Relaxed structures from a DFT study of one CO molecule in amorphous SiO2 of ordinary density, built by bond switching

They can include metastable forms, forms that only their symmetry keeps from distorting, and reference structures, such as a clean host or a free molecule. Many lattices were held, and may come from another functional. Learned potentials proposed many of the starting structures, and made any amorphous part.

A cell of the film with one added CO (1 C, 73 O and 36 Si atoms), relaxed in r2SCAN+rVV10:
110
Lattice="11.7756 0.2864 0.1297 0.2856 11.2206 -0.2458 0.1298 -0.2514 12.2346" pbc="T T T"
O 3.237 4.21 0.001
Si 11.585 8.239 0.105
O 9.656 4.521 0.331
O 10.295 9.2 0.296
O 1.121 2.717 0.42
O 6.585 5.249 0.621
O 0.374 0.26 0.694
O 5.495 10.927 0.799
Si 8.884 9.696 0.934
O 3.542 1.752 0.959
Si 2.602 3.071 0.963
O 0.858 7.997 1.208
O 8.633 2.313 1.25
O 9.127 11.07 1.729
Si 4.65 0.988 1.866
O 8.314 8.643 2.015
O 5.877 1.984 2.206
Si 6.329 5.253 2.212
O 2.724 6.323 2.173
Si 0.087 0.302 2.308
Si 9.086 1.358 2.452
O 2.521 3.681 2.462
O 4.816 4.885 2.544
Si 1.389 7.163 2.473
O 11.589 10.392 2.742
O 10.654 1.632 2.759
O 0.237 6.068 2.832
O 6.695 6.723 2.751
O 7.188 4.131 2.996
Si 3.285 5.024 2.961
O 9.306 6.405 3.03
O 1.399 0.73 3.135
Si 8.071 7.478 3.094
O 3.993 0.524 3.269
Si 6.754 2.631 3.403
O 8.117 1.782 3.672
O 1.722 8.134 3.716
Si 10.694 6.713 3.804
O 10.661 8.319 4.029
Si 10.947 9.891 4.145
Si 2.643 0.515 4.152
O 9.562 10.623 4.522
O 3.136 5.167 4.551
O 7.935 8.036 4.595
O 2.865 10.302 4.654
O 5.893 2.577 4.775
Si 1.775 9.164 4.962
O 10.819 5.98 5.222
O 2.627 1.661 5.292
O 12.082 10.139 5.274
O 6.872 0.276 5.74
Si 8.634 10.892 5.827
Si 6.163 1.699 6.113
Si 3.178 5.196 6.157
Si 7.978 8.003 6.208
O 2.121 8.382 6.318
O 8.377 9.513 6.644
Si 3.248 2.103 6.725
O 1.771 5.761 6.712
O 4.268 6.274 6.674
O 6.561 7.473 6.731
O 3.399 3.717 6.758
Si 10.564 6.425 6.755
O 9.064 6.996 6.841
O 4.742 1.47 6.858
O 9.185 0.755 6.954
O 7.227 2.506 7.034
Si 1.422 7.254 7.24
O 11.578 7.601 7.253
O 10.77 5.108 7.626
Si 5.555 6.577 7.599
Si 8.463 1.868 7.878
O 2.292 1.609 7.952
O 6.069 5.072 7.991
O 9.378 3.064 8.41
O 1.992 7.487 8.715
Si 10.571 4.068 8.82
O 5.281 7.455 8.938
O 11.889 3.16 8.977
O 7.838 1.037 9.125
Si 1.509 2.186 9.258
O 10.472 10.216 9.261
C 9.946 9.217 9.386
Si 5.914 4.427 9.471
O 6.019 2.828 9.688
O 2.445 3.33 9.88
O 4.49 4.927 10.059
O 10.252 4.954 10.137
Si 7.106 1.802 10.344
O 7.108 5.116 10.29
Si 2.144 7.374 10.309
O 1.214 1.058 10.419
Si 5.127 8.039 10.44
O 5.682 9.554 10.598
Si 3.094 4.508 10.744
O 2.14 5.811 10.759
O 3.544 8.031 10.795
O 0.846 8.12 10.933
O 8.238 2.674 11.09
O 6.42 0.715 11.298
O 6.008 7.173 11.508
Si 9.977 5.562 11.616
Si 7.099 5.987 11.635
O 10.727 1.962 11.702
Si 6.492 10.455 11.673
O 8.639 6.494 11.752
Si 0.487 1.264 11.87
O 7.909 9.734 12.016
O 11.198 6.468 12.126
Si 9.397 2.749 12.197

A cell of the film with one added CO (1 C, 73 O and 36 Si atoms), relaxed in r2SCAN+rVV10:
110
Lattice="11.7756 0.2864 0.1297 0.2856 11.2206 -0.2458 0.1298 -0.2514 12.2346" pbc="T T T"
O 3.229 4.22 0.009
Si 11.585 8.259 0.091
O 9.678 4.527 0.32
O 10.294 9.213 0.304
O 1.119 2.719 0.423
O 6.58 5.24 0.615
O 0.375 0.26 0.698
O 5.49 10.933 0.805
Si 8.885 9.711 0.94
O 3.544 1.762 0.966
Si 2.599 3.078 0.968
O 0.861 8.008 1.194
O 8.641 2.343 1.268
O 9.121 11.091 1.725
Si 4.65 0.994 1.873
O 8.316 8.66 2.021
O 5.879 1.986 2.216
Si 6.323 5.254 2.207
O 2.721 6.328 2.169
Si 0.085 0.299 2.312
Si 9.088 1.373 2.461
O 2.513 3.687 2.467
O 4.809 4.888 2.541
Si 1.385 7.17 2.458
O 6.69 6.731 2.727
O 11.58 10.39 2.741
O 10.659 1.634 2.767
O 0.229 6.078 2.805
O 7.179 4.14 3.005
Si 3.279 5.03 2.96
O 9.299 6.41 3.018
O 1.399 0.722 3.139
Si 8.064 7.483 3.083
O 3.993 0.529 3.275
Si 6.754 2.637 3.413
O 8.121 1.794 3.682
O 1.714 8.138 3.705
Si 10.69 6.713 3.788
O 10.655 8.316 4.035
Si 10.944 9.888 4.146
Si 2.642 0.511 4.156
O 9.561 10.624 4.522
O 3.133 5.173 4.55
O 7.918 8.034 4.585
O 2.868 10.296 4.655
O 5.894 2.578 4.786
Si 1.774 9.159 4.956
O 10.828 5.963 5.197
O 2.622 1.655 5.299
O 12.083 10.138 5.271
O 6.872 0.273 5.744
Si 8.633 10.885 5.828
Si 6.162 1.694 6.121
Si 3.179 5.194 6.157
Si 7.973 7.993 6.195
O 2.121 8.368 6.306
O 8.377 9.501 6.635
Si 3.247 2.102 6.728
O 1.771 5.75 6.717
O 4.269 6.271 6.672
Si 10.569 6.41 6.728
O 6.561 7.464 6.728
O 3.405 3.714 6.754
O 9.067 6.98 6.808
O 4.739 1.464 6.863
O 9.184 0.742 6.964
O 7.226 2.495 7.047
Si 1.417 7.247 7.234
O 11.575 7.588 7.233
O 10.766 5.096 7.605
Si 5.554 6.574 7.601
Si 8.466 1.859 7.887
O 2.286 1.616 7.956
O 6.066 5.07 7.994
O 9.383 3.056 8.413
O 1.987 7.488 8.707
Si 10.567 4.074 8.815
O 5.27 7.455 8.934
O 11.89 3.177 8.995
O 7.852 1.03 9.143
Si 1.51 2.194 9.265
C 8.682 8.428 9.429
Si 5.917 4.425 9.473
O 9.774 8.708 9.566
O 6.028 2.826 9.689
O 2.453 3.332 9.887
O 4.497 4.925 10.07
O 10.234 4.979 10.118
O 7.115 5.118 10.288
Si 2.143 7.383 10.302
O 1.212 1.062 10.421
Si 7.112 1.802 10.353
Si 5.129 8.042 10.436
O 5.677 9.559 10.603
Si 3.095 4.516 10.748
O 2.142 5.819 10.754
O 3.544 8.037 10.788
O 0.852 8.138 10.925
O 8.24 2.678 11.1
O 6.421 0.718 11.307
O 6.004 7.172 11.506
Si 9.978 5.572 11.608
Si 7.093 5.986 11.634
O 10.725 1.956 11.707
Si 6.485 10.458 11.679
O 8.634 6.494 11.762
Si 0.488 1.264 11.875
O 7.902 9.737 12.025
O 11.196 6.488 12.104
Si 9.403 2.756 12.202

A cell of the film with one added CO (1 C, 73 O and 36 Si atoms), relaxed in r2SCAN+rVV10:
110
Lattice="11.7756 0.2864 0.1297 0.2856 11.2206 -0.2458 0.1298 -0.2514 12.2346" pbc="T T T"
O 3.237 4.214 -0.008
Si 11.588 8.236 0.104
O 9.66 4.521 0.331
O 10.298 9.187 0.309
O 1.124 2.722 0.421
O 6.594 5.259 0.628
O 0.379 0.261 0.69
O 5.498 10.933 0.788
O 3.547 1.757 0.946
Si 8.887 9.691 0.934
Si 2.607 3.076 0.957
O 8.637 2.311 1.245
O 0.865 7.989 1.205
O 9.132 11.069 1.723
Si 4.655 0.992 1.855
O 8.315 8.647 2.024
O 5.883 1.988 2.194
Si 6.337 5.256 2.219
O 2.734 6.322 2.172
Si 0.091 0.304 2.304
Si 9.089 1.356 2.447
O 2.531 3.681 2.458
Si 1.398 7.161 2.473
O 4.824 4.885 2.55
O 11.599 10.393 2.738
O 10.657 1.632 2.754
O 0.248 6.065 2.836
O 6.701 6.724 2.764
O 7.195 4.13 2.996
Si 3.292 5.023 2.961
O 9.317 6.406 3.021
O 1.404 0.738 3.126
Si 8.08 7.478 3.1
O 3.997 0.534 3.259
Si 6.757 2.63 3.396
O 8.118 1.777 3.666
O 1.733 8.137 3.712
Si 10.701 6.714 3.801
O 10.671 8.32 4.019
Si 2.647 0.523 4.143
Si 10.956 9.891 4.14
O 9.57 10.622 4.515
O 3.135 5.164 4.551
O 7.957 8.024 4.607
O 2.871 10.309 4.643
O 5.888 2.568 4.762
Si 1.786 9.169 4.956
O 0.314 9.851 5.139
O 10.813 5.985 5.223
O 2.626 1.668 5.285
O 6.875 0.272 5.733
Si 8.642 10.896 5.819
Si 6.159 1.692 6.101
Si 3.19 5.197 6.156
Si 7.996 8.008 6.22
O 2.141 8.387 6.309
O 8.394 9.521 6.645
Si 3.248 2.104 6.719
O 1.789 5.769 6.721
O 4.29 6.271 6.66
O 6.578 7.482 6.744
O 4.739 1.461 6.847
O 3.408 3.717 6.758
Si 10.579 6.433 6.759
O 9.188 0.773 6.934
O 9.08 7.006 6.869
O 7.213 2.506 7.025
Si 1.437 7.267 7.237
O 11.594 7.611 7.247
O 10.802 5.121 7.631
Si 5.567 6.577 7.599
O 2.292 1.611 7.947
Si 8.462 1.884 7.858
O 6.083 5.074 7.991
O 9.368 3.091 8.38
O 11.521 10.462 8.615
O 2.001 7.507 8.713
Si 10.574 4.071 8.812
O 5.277 7.45 8.938
O 11.874 3.137 8.973
O 7.863 1.045 9.113
Si 1.505 2.182 9.252
C 10.695 10.142 9.327
Si 5.92 4.421 9.466
O 6.032 2.822 9.679
O 2.428 3.338 9.874
O 4.489 4.913 10.043
O 10.253 4.948 10.133
Si 7.123 1.799 10.335
O 7.107 5.11 10.297
Si 2.149 7.383 10.307
O 1.222 1.058 10.421
Si 5.13 8.04 10.438
O 5.689 9.554 10.59
Si 3.092 4.509 10.734
O 2.147 5.818 10.748
O 3.548 8.039 10.799
O 0.849 8.123 10.933
O 8.249 2.677 11.083
O 6.441 0.708 11.287
O 6.011 7.173 11.505
Si 9.981 5.559 11.612
Si 7.102 5.989 11.635
O 10.734 1.963 11.697
O 8.644 6.494 11.741
Si 6.502 10.452 11.666
Si 0.495 1.268 11.87
O 7.907 9.72 12.021
O 11.205 6.464 12.116
Si 9.404 2.749 12.194

A cell of the film with one added CO (1 C, 73 O and 36 Si atoms), relaxed in r2SCAN+rVV10:
110
Lattice="11.7756 0.2864 0.1297 0.2856 11.2206 -0.2458 0.1298 -0.2514 12.2346" pbc="T T T"
O 3.249 4.211 0.005
Si 11.58 8.235 0.114
O 9.648 4.515 0.346
O 10.288 9.193 0.297
O 1.125 2.732 0.409
O 6.571 5.253 0.607
O 0.397 0.271 0.69
O 5.5 10.928 0.782
Si 8.878 9.695 0.929
O 3.54 1.749 0.953
Si 2.607 3.072 0.961
O 8.615 2.294 1.229
O 0.839 7.988 1.229
O 9.127 11.063 1.733
Si 4.652 0.981 1.854
O 8.295 8.647 2.009
O 5.871 1.981 2.209
Si 6.322 5.253 2.201
O 2.712 6.313 2.168
Si 0.096 0.316 2.302
Si 9.083 1.356 2.439
O 2.521 3.673 2.463
O 4.811 4.883 2.543
Si 1.379 7.147 2.486
O 10.655 1.643 2.721
O 6.688 6.722 2.742
O 11.596 10.41 2.739
O 0.234 6.049 2.86
O 7.188 4.131 2.975
Si 3.28 5.019 2.961
O 9.307 6.41 3.004
O 1.397 0.748 3.149
Si 8.065 7.475 3.083
O 3.995 0.493 3.246
Si 6.756 2.634 3.397
O 8.121 1.788 3.662
O 1.717 8.113 3.732
Si 10.678 6.725 3.802
O 10.66 8.333 3.995
Si 2.657 0.496 4.143
Si 10.946 9.902 4.136
O 3.129 5.17 4.548
O 9.56 10.627 4.521
O 7.948 8.013 4.593
O 2.864 10.282 4.639
O 5.9 2.592 4.774
Si 1.769 9.155 4.965
O 10.759 6.018 5.237
O 2.687 1.628 5.292
O 12.079 10.139 5.268
C 0.22 3.083 5.407
O 11.059 2.728 5.465
O 6.878 0.298 5.736
Si 8.631 10.895 5.826
Si 6.181 1.723 6.116
Si 3.148 5.197 6.154
Si 7.955 8.007 6.207
O 2.111 8.391 6.331
O 8.344 9.519 6.632
Si 3.267 2.108 6.728
O 1.742 5.771 6.704
O 4.236 6.276 6.679
O 6.529 7.472 6.703
O 3.385 3.722 6.756
Si 10.534 6.458 6.777
O 4.771 1.505 6.884
O 9.034 7.021 6.89
O 9.193 0.738 6.966
O 7.258 2.525 7.027
Si 1.406 7.261 7.247
O 11.562 7.623 7.266
O 10.746 5.137 7.642
Si 5.533 6.579 7.588
O 2.297 1.609 7.944
Si 8.482 1.868 7.875
O 6.056 5.078 7.981
O 9.408 3.053 8.414
O 1.982 7.479 8.722
Si 10.579 4.079 8.826
O 5.277 7.462 8.927
O 11.916 3.195 8.962
O 7.843 1.045 9.12
Si 1.523 2.197 9.25
Si 5.915 4.435 9.462
O 6.021 2.837 9.68
O 2.473 3.326 9.88
O 4.499 4.94 10.066
O 10.256 4.945 10.153
Si 7.108 1.811 10.335
O 7.115 5.127 10.275
Si 2.142 7.371 10.315
O 1.21 1.07 10.408
Si 5.126 8.044 10.43
O 5.682 9.56 10.582
Si 3.105 4.51 10.748
O 2.143 5.807 10.765
O 3.544 8.032 10.792
O 0.848 8.115 10.949
O 8.24 2.687 11.078
O 6.422 0.722 11.288
O 6.013 7.182 11.495
Si 9.976 5.555 11.631
Si 7.096 5.991 11.624
O 10.729 1.966 11.701
Si 6.496 10.459 11.656
O 8.639 6.491 11.752
Si 0.492 1.274 11.865
O 7.912 9.737 12.004
O 11.196 6.461 12.138
Si 9.393 2.746 12.192

A cell of the film with one added CO (1 C, 73 O and 36 Si atoms), relaxed in r2SCAN+rVV10:
110
Lattice="11.7756 0.2864 0.1297 0.2856 11.2206 -0.2458 0.1298 -0.2514 12.2346" pbc="T T T"
O 3.266 4.229 -0.023
Si 11.578 8.244 0.089
O 9.634 4.559 0.309
O 10.302 9.225 0.254
C 2.999 10.094 0.332
O 1.154 2.727 0.386
O 6.615 5.239 0.584
O 0.31 0.306 0.684
O 5.592 10.99 0.826
O 3.585 1.777 0.935
Si 2.632 3.086 0.935
Si 8.9 9.74 0.894
O 8.642 2.363 1.248
O 0.781 7.962 1.24
O 3.076 9.514 1.31
O 9.142 11.119 1.685
Si 4.693 1.043 1.867
O 8.322 8.706 1.987
O 5.889 2.069 2.209
Si 6.347 5.286 2.174
O 2.716 6.333 2.159
Si 0.071 0.343 2.306
Si 9.087 1.399 2.444
O 2.549 3.691 2.436
O 4.831 4.921 2.495
Si 1.373 7.149 2.488
O 6.702 6.774 2.669
O 11.586 10.424 2.724
O 10.649 1.672 2.784
Si 3.305 5.038 2.933
O 0.252 6.031 2.876
O 9.322 6.441 2.922
O 7.208 4.196 3.002
Si 8.085 7.509 3.03
O 1.409 0.762 3.096
O 4.014 0.577 3.259
Si 6.772 2.697 3.41
O 8.12 1.821 3.665
O 1.71 8.12 3.729
Si 10.673 6.718 3.77
O 10.675 8.327 3.986
Si 2.648 0.536 4.12
Si 10.94 9.901 4.118
O 3.188 5.166 4.527
O 9.543 10.616 4.49
O 7.973 8.007 4.553
O 2.857 10.315 4.606
O 5.908 2.644 4.779
Si 1.766 9.185 4.942
O 10.69 5.987 5.193
O 12.071 10.161 5.246
O 2.622 1.671 5.272
O 6.861 0.314 5.702
Si 8.61 10.897 5.791
Si 6.167 1.738 6.1
Si 3.152 5.209 6.132
Si 7.948 8.003 6.165
O 2.104 8.426 6.316
O 1.723 5.791 6.61
O 6.512 7.457 6.62
O 8.312 9.522 6.596
Si 3.235 2.117 6.705
O 4.214 6.285 6.707
Si 10.509 6.446 6.731
O 4.743 1.514 6.84
O 3.346 3.734 6.753
O 9.178 0.739 6.926
O 9.014 7.023 6.877
O 7.243 2.517 7.031
Si 1.38 7.269 7.184
O 11.539 7.626 7.183
O 10.753 5.134 7.6
Si 5.55 6.583 7.558
O 2.284 1.594 7.925
Si 8.483 1.863 7.857
O 6.073 5.08 7.944
O 9.424 3.043 8.378
O 1.923 7.447 8.677
Si 10.585 4.082 8.789
O 5.366 7.486 8.897
O 11.932 3.22 8.954
O 7.863 1.044 9.113
Si 1.52 2.184 9.235
Si 5.919 4.435 9.424
O 6.025 2.837 9.643
O 2.504 3.281 9.87
O 4.496 4.942 10.014
O 10.236 4.956 10.104
O 7.113 5.123 10.247
Si 7.106 1.815 10.313
Si 2.129 7.332 10.262
O 1.182 1.062 10.389
Si 5.148 8.03 10.405
O 5.655 9.555 10.633
Si 3.113 4.495 10.71
O 2.118 5.769 10.709
O 3.559 7.953 10.699
O 0.893 8.119 10.953
O 8.223 2.688 11.079
O 6.4 0.727 11.249
O 6.006 7.163 11.486
Si 9.967 5.581 11.575
Si 7.104 5.985 11.597
O 10.726 2.022 11.675
O 8.635 6.521 11.697
Si 6.507 10.479 11.658
Si 0.477 1.295 11.847
O 7.934 9.764 11.965
O 11.192 6.482 12.069
Si 9.387 2.785 12.179

A cell of the film with one added CO (1 C, 73 O and 36 Si atoms), relaxed in r2SCAN+rVV10:
110
Lattice="11.7756 0.2864 0.1297 0.2856 11.2206 -0.2458 0.1298 -0.2514 12.2346" pbc="T T T"
O 3.214 4.217 0.073
Si 11.57 8.26 0.154
O 9.651 4.533 0.389
O 10.283 9.221 0.352
O 1.106 2.718 0.495
O 6.583 5.221 0.681
O 0.353 0.262 0.762
O 5.476 10.931 0.877
O 3.529 1.763 1.038
Si 2.585 3.079 1.039
Si 8.876 9.711 1.003
O 8.623 2.344 1.335
O 0.847 8.014 1.255
O 9.11 11.092 1.79
Si 4.637 0.994 1.943
O 8.324 8.659 2.091
O 2.708 6.34 2.229
O 5.866 1.988 2.283
Si 6.318 5.255 2.271
Si 0.066 0.303 2.376
Si 9.072 1.375 2.527
O 2.504 3.698 2.535
Si 1.373 7.183 2.523
O 4.8 4.9 2.597
O 10.642 1.64 2.834
O 6.688 6.735 2.781
O 11.559 10.397 2.808
O 0.221 6.091 2.885
Si 3.272 5.044 3.02
O 7.167 4.143 3.076
O 9.293 6.408 3.098
O 1.384 0.724 3.198
Si 8.059 7.484 3.154
O 3.978 0.531 3.345
Si 6.74 2.64 3.48
O 8.104 1.794 3.75
O 1.703 8.159 3.765
Si 10.681 6.723 3.868
O 10.637 8.327 4.104
Si 2.624 0.523 4.221
Si 10.918 9.899 4.214
O 3.133 5.2 4.61
O 9.533 10.628 4.594
O 7.904 8.028 4.657
O 2.843 10.315 4.735
O 5.875 2.59 4.849
Si 1.75 9.175 5.021
O 10.82 5.988 5.284
O 12.058 10.151 5.337
O 2.6 1.677 5.353
O 6.844 0.287 5.81
Si 8.602 10.892 5.899
Si 6.137 1.709 6.186
Si 3.159 5.217 6.216
Si 7.955 7.999 6.27
O 2.091 8.381 6.371
O 8.337 9.512 6.707
Si 3.217 2.128 6.783
O 3.38 3.737 6.811
O 1.743 5.768 6.763
O 4.24 6.293 6.758
Si 10.552 6.428 6.817
O 6.555 7.439 6.802
O 4.71 1.492 6.926
O 9.055 7.003 6.899
O 9.155 0.752 7.03
O 7.197 2.506 7.118
Si 1.399 7.257 7.304
O 11.557 7.601 7.339
C 4.485 9.932 7.558
O 10.747 5.103 7.678
Si 5.54 6.564 7.675
O 2.252 1.643 8.005
Si 8.438 1.868 7.954
O 6.033 5.051 8.056
O 3.745 10.222 8.371
O 9.352 3.067 8.481
O 1.995 7.484 8.77
Si 10.542 4.077 8.883
O 5.29 7.436 9.025
O 11.859 3.171 9.06
O 7.825 1.037 9.207
Si 1.482 2.198 9.327
Si 5.89 4.419 9.542
O 5.998 2.822 9.77
O 2.423 3.336 9.952
O 4.471 4.925 10.135
O 10.221 4.978 10.19
O 7.088 5.119 10.349
Si 7.089 1.8 10.425
Si 2.129 7.379 10.367
O 1.191 1.066 10.486
Si 5.115 8.025 10.525
O 5.674 9.539 10.682
Si 3.071 4.514 10.816
O 2.119 5.817 10.826
O 3.53 8.027 10.862
O 0.829 8.132 10.979
O 8.218 2.676 11.17
O 6.399 0.711 11.373
O 5.982 7.157 11.599
Si 9.96 5.576 11.675
Si 7.08 5.976 11.703
O 10.708 1.966 11.776
O 8.616 6.5 11.813
Si 6.475 10.452 11.752
Si 0.47 1.268 11.941
O 7.891 9.734 12.093
O 11.177 6.489 12.179
Si 9.383 2.76 12.27

A cell of the film with one added CO (1 C, 73 O and 36 Si atoms), relaxed in r2SCAN+rVV10:
110
Lattice="11.4902 0.0023 0.0494 0.0017 11.7105 0.0344 0.0495 0.0341 11.5699" pbc="T T T"
O 4.956 4.177 0.24
O 2.563 5.837 0.208
Si 6.048 7.628 0.234
O 0.743 7.678 0.248
Si 1.25 2.076 0.354
Si 4.321 2.682 0.385
O 2.733 2.693 0.628
O 1.296 0.522 0.828
O 5.089 6.689 1.129
O 0.194 3 1.176
Si 8.13 4.202 1.156
Si 1.546 6.617 1.209
O 7.076 8.411 1.165
Si 6.791 1.522 1.454
Si 5.329 5.146 1.497
O 5.226 2.009 1.588
O 7.918 2.667 1.576
O 9.61 4.686 1.563
O 6.917 5.027 1.864
O 0.581 5.521 1.916
Si 11.08 4.246 2.087
O 9.266 9.283 2.059
O 2.398 7.465 2.318
Si 1.237 11.533 2.312
Si 7.816 8.729 2.537
O 2.157 10.19 2.475
O 11.184 11.078 2.604
O 7.131 0.535 2.659
O 4.342 4.695 2.668
O 0.175 8.493 2.804
Si 10.542 9.631 2.961
Si 1.75 8.729 3.103
O 1.705 0.978 3.296
O 7.058 9.822 3.442
O 7.895 7.424 3.489
O 10.877 3.806 3.64
Si 7.151 11.324 4.011
O 3.393 2.802 4.243
Si 4.185 4.203 4.185
O 10.091 9.624 4.502
Si 2.438 1.564 4.603
O 8.35 3.761 4.561
O 1.976 8.755 4.698
O 5.673 4.029 4.785
Si 9.923 3.612 4.942
O 3.309 5.356 4.887
O 5.835 11.591 4.898
O 8.487 11.583 4.911
Si 8.227 7.162 5.046
O 9.829 6.884 5.088
O 3.283 0.372 5.266
Si 7.107 4.323 5.454
Si 9.809 10.829 5.522
O 1.296 2.051 5.639
O 10.127 2.188 5.641
O 7.353 5.916 5.6
O 0.882 6.233 5.669
O 4.175 9.619 5.673
O 11.18 11.66 5.729
Si 4.537 11.203 5.762
O 7.839 8.405 6.007
O 10.36 4.618 6.135
Si 2.409 5.895 6.103
Si 10.819 6.16 6.14
Si 2.816 8.826 6.085
Si 11.404 1.447 6.271
O 3.073 7.301 6.59
O 7.119 3.589 6.898
O 9.559 10.166 6.967
O 2.399 4.725 7.213
Si 8.262 9.274 7.308
O 2.045 9.609 7.291
O 4.799 11.492 7.335
O 10.581 6.818 7.596
O 7.13 10.359 7.616
O 4.629 3.356 7.705
O 11.443 1.528 7.892
Si 6.175 3.379 8.19
Si 3.132 3.685 8.215
O 2.407 2.257 8.312
Si 5.701 10.558 8.297
O 5.107 9.055 8.48
O 8.59 8.32 8.557
Si 9.526 7.026 8.805
Si 1.18 1.397 8.91
O 8.581 5.739 8.949
Si 1.752 9.949 8.862
O 6.644 2.024 8.966
O 1.54 11.533 9.048
O 6.268 4.645 9.188
O 0.5 9.088 9.443
O 3.083 4.445 9.649
O 1.382 6.552 9.563
O 3.943 6.956 9.681
O 5.785 11.322 9.706
Si 4.277 8.538 9.766
O 2.966 9.472 9.829
Si 7.421 5.392 10.017
Si 6.046 1.115 10.176
Si 2.772 5.94 10.163
O 10.353 7.213 10.176
Si 0.402 7.673 10.244
C 9.292 11.085 10.264
O 0.85 2.041 10.363
O 4.655 1.846 10.614
O 6.879 6.746 10.715
O 10.123 11.241 11.022
O 8.031 4.394 11.126
O 5.171 8.765 11.087
O 6.977 0.977 11.503

A cell of the film with one added CO (1 C, 73 O and 36 Si atoms), relaxed in r2SCAN+rVV10:
110
Lattice="11.4902 0.0023 0.0494 0.0017 11.7105 0.0344 0.0495 0.0341 11.5699" pbc="T T T"
O 4.947 4.171 0.244
O 2.563 5.826 0.207
Si 6.042 7.629 0.234
O 0.743 7.667 0.256
Si 1.248 2.072 0.35
Si 4.298 2.685 0.406
O 2.715 2.702 0.676
O 1.277 0.513 0.812
O 0.166 2.988 1.149
O 5.08 6.685 1.122
Si 8.123 4.213 1.159
Si 1.546 6.6 1.211
O 7.065 8.4 1.178
Si 6.771 1.522 1.441
O 7.9 2.668 1.534
Si 5.322 5.145 1.498
O 5.21 2.013 1.602
O 9.601 4.681 1.585
O 6.907 5.027 1.872
O 0.583 5.5 1.914
Si 11.075 4.229 2.086
O 9.269 9.25 2.056
O 2.395 7.447 2.322
Si 1.233 11.518 2.296
Si 7.814 8.721 2.543
O 2.151 10.174 2.457
O 11.181 11.059 2.592
O 7.125 0.547 2.652
O 4.337 4.7 2.673
O 0.174 8.476 2.821
Si 10.539 9.614 2.96
Si 1.751 8.717 3.101
O 1.714 0.964 3.274
O 7.07 9.833 3.436
O 7.873 7.428 3.512
O 10.883 3.778 3.638
Si 7.153 11.336 4
O 3.421 2.776 4.225
Si 4.194 4.189 4.185
O 10.074 9.627 4.497
Si 2.451 1.548 4.58
O 8.358 3.755 4.567
O 1.984 8.756 4.694
O 5.685 4.027 4.78
Si 9.932 3.607 4.947
O 3.305 5.323 4.898
O 5.838 11.587 4.893
O 8.491 11.607 4.895
O 9.822 6.899 5.095
Si 8.218 7.168 5.066
O 3.28 0.347 5.249
Si 7.116 4.317 5.461
Si 9.808 10.845 5.505
O 1.311 2.051 5.609
O 7.359 5.91 5.617
O 10.139 2.192 5.665
O 0.882 6.245 5.65
O 4.185 9.603 5.67
Si 4.54 11.189 5.75
O 11.191 11.662 5.696
O 7.832 8.409 6.035
O 10.37 4.627 6.124
Si 2.401 5.887 6.099
Si 10.822 6.17 6.134
Si 2.823 8.814 6.081
Si 11.429 1.44 6.255
O 3.08 7.288 6.58
O 7.123 3.575 6.901
O 9.552 10.202 6.957
O 2.362 4.727 7.219
Si 8.274 9.293 7.321
O 2.048 9.591 7.29
O 4.8 11.479 7.322
O 10.595 6.822 7.594
O 4.628 3.413 7.674
O 7.143 10.371 7.668
O 11.502 1.496 7.874
Si 6.165 3.384 8.185
Si 3.13 3.694 8.202
O 2.453 2.241 8.281
Si 5.687 10.548 8.299
O 5.105 9.039 8.47
O 8.639 8.358 8.572
Si 9.541 7.038 8.803
Si 1.236 1.379 8.896
O 8.563 5.774 8.924
Si 1.758 9.929 8.862
O 6.564 2.005 8.959
O 1.587 11.518 9.052
O 6.279 4.633 9.198
C 9.373 2.489 9.487
O 0.496 9.088 9.452
O 3.073 4.434 9.647
O 1.4 6.563 9.562
O 3.965 6.932 9.685
O 5.723 11.311 9.712
Si 4.285 8.518 9.763
O 2.965 9.434 9.827
Si 7.423 5.413 10.006
Si 5.976 1.104 10.181
O 9.507 1.64 10.232
Si 2.779 5.931 10.164
O 10.367 7.186 10.179
Si 0.409 7.668 10.249
O 0.917 2.045 10.342
O 4.594 1.84 10.633
O 6.869 6.763 10.701
O 8.045 4.445 11.133
O 5.168 8.767 11.086
O 6.919 0.964 11.496
